Relaxed surfaces of CsSr5N10 (P4/mmm)

Miller indices refer to the conventional cell with roughly a = 3.8 Å, c = 19.8 Å. A slab's termination, or an adsorbate's site, needn't be the most stable one. Unless it was free, the lattice is the bulk crystal's, which may come from another functional.

A (001) slab (2 Cs, 20 N and 10 Sr atoms, net moment 2.9 μB), relaxed in r2SCAN+rVV10:
32
Lattice="5.3492 0 0 0 5.3492 0 0 0 36.1414" pbc="T T F"
Cs 0 0 8.202
N 0 0 11.111
N 2.675 2.675 11.141
Sr 2.675 0 11.871
Sr 0 2.675 11.871
N 0 0 12.388
N 2.675 2.675 12.41
N 2.675 0 14.294
N 0 2.675 14.294
Sr 0 0 14.916
Sr 2.675 2.675 14.931
N 2.675 0 15.551
N 0 2.675 15.551
N 0 0 17.428
N 2.675 2.675 17.453
Sr 2.675 0 18.071
Sr 0 2.675 18.071
N 0 0 18.688
N 2.675 2.675 18.714
N 2.675 0 20.591
N 0 2.675 20.591
Sr 0 0 21.21
Sr 2.675 2.675 21.225
N 2.675 0 21.847
N 0 2.675 21.847
N 0 0 23.731
N 2.675 2.675 23.754
Sr 2.675 0 24.271
Sr 0 2.675 24.271
N 0 0 25
N 2.675 2.675 25.031
Cs 2.675 2.675 27.94

A (111) slab (4 Cs, 40 N and 20 Sr atoms, net moment 7.2 μB), relaxed in r2SCAN+rVV10 with the first 28 atoms held:
64
Lattice="5.3492 0 0 2.6746 19.9416 0 0 0 26.591" pbc="T T F"
N 2.675 2.527 11.231
Sr 5.349 3.299 11.335
N 2.675 3.792 11.402
N 5.349 5.701 11.661
Sr 2.675 6.306 11.742
N 5.349 6.947 11.829
N 2.675 8.808 12.081
Sr 5.349 9.433 12.166
N 2.675 10.057 12.25
N 5.349 11.919 12.502
Sr 2.675 12.559 12.589
N 5.349 13.164 12.671
N 2.675 15.074 12.929
Sr 5.349 15.566 12.996
N 2.675 16.338 13.1
Cs 2.675 19.224 13.491
N 5.349 2.169 13.881
Sr 2.675 2.94 13.986
N 5.349 3.433 14.053
N 2.675 5.342 14.311
Sr 5.349 5.948 14.393
N 2.675 6.588 14.48
N 5.349 8.45 14.732
Sr 2.675 9.074 14.816
N 5.349 9.698 14.901
N 2.675 11.56 15.153
Sr 5.349 12.2 15.239
N 2.675 12.806 15.321
Cs 5.35 1.076 6.31
N 5.35 2.964 8.649
Sr 2.675 3.716 8.775
N 5.349 4.213 8.78
N 2.675 6.108 9.016
Sr 5.349 6.704 9.151
N 2.675 7.345 9.159
N 5.349 9.194 9.406
Sr 2.675 9.806 9.583
N 5.349 10.431 9.573
N 2.675 12.298 9.828
Sr 5.349 12.902 9.996
N 2.675 13.53 10.013
Cs 5.35 19.632 10.135
N 5.349 15.398 10.308
Sr 2.675 15.909 10.422
N 5.349 16.634 10.508
N 5.349 14.71 15.572
Sr 2.675 15.213 15.6
N 5.35 15.97 15.827
N 2.675 1.834 16.498
Sr 5.349 2.585 16.541
N 2.674 3.074 16.684
N 5.349 4.962 16.967
Sr 2.675 5.587 16.981
Cs 5.348 18.757 17.067
N 5.349 6.196 17.152
N 2.675 8.054 17.411
Sr 5.349 8.69 17.396
N 2.675 9.292 17.575
N 5.349 11.152 17.828
Sr 2.675 11.795 17.818
N 5.35 12.391 17.972
N 2.676 14.286 18.199
Sr 5.35 14.772 18.178
N 2.676 15.535 18.268

A (110) slab (4 Cs, 40 N and 20 Sr atoms, net moment 6.6 μB), relaxed in r2SCAN+rVV10 with the first 32 atoms held:
64
Lattice="5.3492 0 0 0 19.7614 0 0 0 24.4037" pbc="T T F"
Cs 2.675 0 10.865
N 2.675 2.912 10.865
Sr 0 3.691 10.865
N 2.675 4.188 10.865
N 0 6.115 10.865
Sr 2.675 6.726 10.865
N 0 7.372 10.865
N 2.675 9.251 10.865
Sr 0 9.881 10.865
N 2.675 10.511 10.865
N 0 12.389 10.865
Sr 2.675 13.036 10.865
N 0 13.646 10.865
N 2.675 15.573 10.865
Sr 0 16.07 10.865
N 2.675 16.849 10.865
Cs 0 0 13.539
N 0 2.912 13.539
Sr 2.675 3.691 13.539
N 0 4.188 13.539
N 2.675 6.115 13.539
Sr 0 6.726 13.539
N 2.675 7.372 13.539
N 0 9.251 13.539
Sr 2.675 9.881 13.539
N 0 10.511 13.539
N 2.675 12.389 13.539
Sr 0 13.036 13.539
N 2.675 13.646 13.539
N 0 15.573 13.539
Sr 2.675 16.07 13.539
N 0 16.849 13.539
Cs 0 0 7.352
N 0 2.958 8.209
N 0 4.212 8.199
N 2.675 6.123 8.18
N 2.675 7.371 8.158
N 0 9.256 8.159
N 0 10.505 8.159
N 2.675 12.39 8.158
N 2.675 13.638 8.18
N 0 15.549 8.199
N 0 16.803 8.209
Sr 2.675 3.709 8.295
Sr 0 6.744 8.254
Sr 2.675 9.881 8.257
Sr 0 13.018 8.254
Sr 2.675 16.053 8.295
Sr 0 3.709 16.109
Sr 2.675 6.744 16.15
Sr 0 9.881 16.147
Sr 2.675 13.018 16.15
Sr 0 16.053 16.109
N 2.675 2.958 16.195
N 2.675 4.212 16.205
N 0 6.123 16.224
N 0 7.371 16.245
N 2.675 9.256 16.244
N 2.675 10.505 16.244
N 0 12.39 16.245
N 0 13.638 16.224
N 2.675 15.549 16.205
N 2.675 16.803 16.195
Cs 2.675 0 17.052

A (112) slab (4 Cs, 40 N and 20 Sr atoms, net moment 5.4 μB), relaxed in r2SCAN+rVV10 with the first 26 atoms held:
64
Lattice="5.3492 0 0 0 20.4726 0 0 0 27.7665" pbc="T T F"
Sr 2.675 5.793 11.768
N 0 16.264 11.831
N 0 6.417 11.937
N 2.675 8.231 12.428
Sr 0 8.839 12.592
Cs 0 19.075 12.592
N 2.675 9.447 12.757
N 0 11.26 13.248
N 0 1.413 13.353
Sr 2.675 11.884 13.417
Sr 2.675 2.165 13.557
N 0 12.474 13.576
N 0 2.645 13.687
N 2.675 14.333 14.08
N 2.675 4.505 14.19
Sr 0 14.813 14.21
Sr 0 5.095 14.35
N 2.675 15.565 14.413
N 2.675 5.718 14.519
N 0 7.532 15.009
Sr 2.675 8.14 15.174
Cs 2.675 18.376 15.174
N 0 8.748 15.339
N 2.675 10.561 15.83
N 2.675 0.715 15.935
Sr 0 11.185 15.998
N 0 2.867 8.331
Sr 2.675 3.657 8.521
N 0 4.097 8.566
N 2.675 5.985 9.031
Cs 2.675 20.276 8.956
Sr 0 6.536 9.266
N 2.675 7.193 9.338
N 0 8.986 9.831
Sr 2.675 9.571 10.087
N 0 10.193 10.152
N 2.675 2.154 10.686
N 2.675 12.006 10.658
Sr 0 12.6 10.897
Sr 0 2.855 11.025
N 2.675 13.208 10.99
N 2.675 3.366 11.115
N 0 15.051 11.51
N 0 5.201 11.599
Sr 2.675 15.525 11.678
Sr 0 1.453 16.088
N 2.675 11.777 16.168
N 2.675 1.927 16.256
N 0 13.612 16.651
Sr 2.675 14.124 16.741
N 0 3.77 16.777
Sr 2.675 4.379 16.869
N 0 4.972 17.108
N 0 14.825 17.081
N 2.675 6.785 17.615
Sr 0 7.407 17.679
N 2.675 7.992 17.936
N 0 9.785 18.429
Sr 2.675 10.442 18.5
N 0 10.994 18.736
Cs 0 17.175 18.81
N 2.675 12.882 19.2
Sr 0 13.321 19.245
N 2.675 14.112 19.435

A (113) slab (5 Cs, 50 N and 25 Sr atoms, net moment 7 μB), relaxed in r2SCAN+rVV10 with the first 41 atoms held:
80
Lattice="5.3492 0 0 2.6746 21.3282 0 0 0 31.5354" pbc="T T F"
N 5.349 14.429 12.953
N 5.349 0.686 13.146
N 2.675 7.565 13.053
Sr 2.675 14.89 13.14
Sr 5.349 8.149 13.29
Sr 2.675 1.408 13.439
N 5.349 15.611 13.433
N 2.675 8.732 13.527
N 5.349 1.868 13.626
N 5.349 10.473 14.233
N 2.675 3.653 14.351
Sr 2.675 11.072 14.476
Cs 5.349 18.31 14.529
Sr 5.349 4.219 14.581
N 5.349 11.638 14.706
N 2.675 4.818 14.824
N 2.675 13.423 15.431
N 5.349 6.559 15.531
Sr 5.349 13.883 15.618
N 5.349 21.008 15.624
Sr 2.675 7.142 15.768
Sr 5.349 0.402 15.917
N 2.675 14.605 15.911
N 5.349 7.726 16.005
N 2.675 0.862 16.104
N 2.675 9.467 16.712
N 5.349 2.647 16.829
Sr 5.349 10.066 16.955
Cs 2.675 17.304 17.007
Sr 2.675 3.213 17.059
N 2.675 10.632 17.184
N 5.349 3.812 17.302
N 5.349 12.417 17.909
N 2.675 5.553 18.009
Sr 2.675 12.877 18.096
N 2.675 20.002 18.102
Sr 5.349 6.136 18.246
N 5.349 13.599 18.389
Sr 5.349 20.724 18.395
N 2.675 6.72 18.483
N 2.675 21.184 18.582
N 5.349 2.733 8.317
Cs 5.349 21.212 8.307
Sr 2.675 3.527 8.63
N 5.349 3.926 8.705
N 2.675 5.762 9.414
Sr 5.349 6.271 9.697
N 2.675 6.924 9.862
N 2.675 1.75 10.55
N 5.349 8.629 10.559
Sr 2.675 9.178 10.892
Sr 5.349 2.414 11.004
N 5.349 9.785 11.026
N 2.675 2.888 11.158
Cs 2.675 19.543 11.58
N 2.675 11.513 11.749
N 5.349 4.672 11.857
Sr 2.675 5.232 12.119
Sr 5.349 12.082 12.056
N 2.675 12.67 12.211
N 5.349 5.846 12.319
N 5.349 8.421 19.214
N 2.675 1.631 19.329
Sr 2.675 9.04 19.423
Sr 5.349 2.21 19.482
N 5.349 9.599 19.664
N 2.675 2.788 19.796
N 2.675 11.402 20.345
N 5.349 4.503 20.512
Sr 5.349 11.824 20.506
Cs 5.349 15.609 20.587
Sr 2.675 5.14 20.661
N 2.675 12.599 20.805
N 5.349 5.657 20.988
N 2.675 7.438 21.692
Sr 5.349 8.022 21.851
N 2.675 8.609 22.129
N 5.349 10.338 22.807
Sr 2.675 10.892 22.895
N 5.349 11.541 23.149

A (100) slab (3 Cs, 30 N and 15 Sr atoms, net moment 3.3 μB), relaxed in r2SCAN+rVV10 with the first 16 atoms held:
48
Lattice="3.7824 0 0 0 19.7614 0 0 0 25.8361" pbc="T T F"
Cs 0 0 11.972
N 0 2.912 11.972
N 0 4.188 11.972
Sr 0 6.726 11.972
N 0 9.251 11.972
N 0 10.511 11.972
Sr 0 13.036 11.972
N 0 15.573 11.972
N 0 16.849 11.972
Sr 1.891 3.691 13.864
N 1.891 6.115 13.864
N 1.891 7.372 13.864
Sr 1.891 9.881 13.864
N 1.891 12.389 13.864
N 1.891 13.646 13.864
Sr 1.891 16.07 13.864
Cs 0 0 7.733
N 0 9.279 8.097
N 0 10.482 8.097
N 0 3.057 8.214
N 0 4.254 8.188
N 0 15.507 8.188
N 0 16.704 8.214
Sr 0 6.77 8.381
Sr 0 12.991 8.381
N 1.891 6.099 10.024
N 1.891 7.39 10.009
Sr 1.891 9.881 10.037
N 1.891 12.372 10.009
N 1.891 13.662 10.024
Sr 1.891 3.716 10.118
Sr 1.891 16.046 10.118
N 0 4.238 15.738
N 0 15.524 15.738
N 0 2.925 15.809
Sr 0 6.74 15.778
N 0 9.236 15.794
N 0 10.526 15.794
Sr 0 13.021 15.778
N 0 16.836 15.809
Cs 0 0 16.205
Sr 1.891 3.737 17.409
Sr 1.891 9.881 17.438
Sr 1.891 16.024 17.409
N 1.891 6.186 17.662
N 1.891 7.39 17.693
N 1.891 12.372 17.693
N 1.891 13.575 17.662

A (101) slab (3 Cs, 30 N and 15 Sr atoms, net moment 2.1 μB), relaxed in r2SCAN+rVV10 with the first 21 atoms held:
48
Lattice="3.7824 0 0 0 20.1201 0 0 0 28.141" pbc="T T F"
Sr 1.891 2.559 11.905
N 0 14.584 12.281
N 1.891 4.939 12.361
N 0 15.838 12.521
N 1.891 6.174 12.597
Sr 1.891 8.638 13.069
Cs 0 18.698 13.069
N 1.891 11.102 13.54
N 0 1.438 13.616
N 1.891 12.337 13.776
N 0 2.692 13.856
Sr 1.891 14.717 14.232
Sr 0 5.184 14.333
N 0 7.664 14.808
N 0 8.901 15.044
Sr 0 11.381 15.519
Sr 1.891 1.848 15.62
N 0 13.873 15.996
N 1.891 4.228 16.076
N 0 15.127 16.236
N 1.891 5.463 16.312
Sr 1.891 3.358 8.416
N 1.891 5.803 8.656
Cs 0 19.715 8.674
N 1.891 6.989 8.858
Sr 1.891 9.379 9.571
N 0 2.217 9.827
N 1.891 11.881 9.788
N 1.891 13.06 10.041
N 0 3.487 10.162
Sr 0 5.952 10.611
Sr 1.891 15.433 10.712
N 0 8.405 11.064
N 0 9.673 11.296
Sr 0 12.123 11.771
Sr 1.891 7.895 16.811
N 0 0.846 17.343
N 1.891 10.308 17.324
Cs 0 17.903 17.412
N 1.891 11.585 17.528
N 0 2.027 17.571
Sr 0 4.512 17.837
Sr 1.891 13.908 17.833
N 0 6.888 18.588
N 0 8.065 18.828
Sr 0 10.572 19.018
N 0 13.01 19.632
N 0 14.183 19.752
